Relaxed crystal structures

KCr4S8 (P-6m2), relaxed in PBEsol:
{"group": "P-6m2", "cell": {"a": 6.101, "c": 8.211}, "sites": [["K", "1b", 0, 0, 0.5], ["Cr", "1a", 0, 0, 0], ["Cr", "3j", 0.4963, 0.5037, 0], ["S", "2h", "1/3", "2/3", 0.1784], ["S", "6n", 0.8326, 0.1674, 0.1737]]}

FeTa4S8 (P63/mmc), relaxed in PBEsol:
{"group": "P6_3/mmc", "cell": {"a": 6.534, "c": 11.494}, "sites": [["Fe", "2a", 0, 0, 0], ["Ta", "2b", 0, 0, 0.25], ["Ta", "6h", 0.494, 0.988, 0.25], ["S", "4f", "1/3", "2/3", 0.1096], ["S", "12k", 0.1653, 0.3306, 0.614]]}

Nb4VS8 (P63/mmc), relaxed in PBEsol:
{"group": "P6_3/mmc", "cell": {"a": 6.584, "c": 11.986}, "sites": [["V", "2a", 0, 0, 0], ["Nb", "2b", 0, 0, 0.25], ["Nb", "6h", 0.4952, 0.9904, 0.25], ["S", "4f", "1/3", "2/3", 0.1174], ["S", "12k", 0.1664, 0.3328, 0.6194]]}

CoMn4S8 (C2/m), relaxed in PBEsol:
{"group": "C2/m", "cell": {"a": 10.833, "b": 6.458, "c": 7.541, "beta": 137.39}, "sites": [["Co", "2a", 0, 0, 0], ["Mn", "4i", 0.2321, 0, 0.5305], ["Mn", "4h", 0, 0.2064, 0.5], ["S", "4i", 0.3087, 0, 0.3078], ["S", "4i", 0.7758, 0, 0.1924], ["S", "8j", 0.5427, 0.2499, 0.2504]]}

Mn4TiS8 (C2/m), relaxed in PBEsol:
{"group": "C2/m", "cell": {"a": 11.119, "b": 6.503, "c": 7.92, "beta": 135.84}, "sites": [["Ti", "2a", 0, 0, 0], ["Mn", "4i", 0.2359, 0, 0.5168], ["Mn", "4h", 0, 0.2097, 0.5], ["S", "4i", 0.3123, 0, 0.3058], ["S", "4i", 0.7857, 0, 0.2263], ["S", "8j", 0.5443, 0.2462, 0.2619]]}
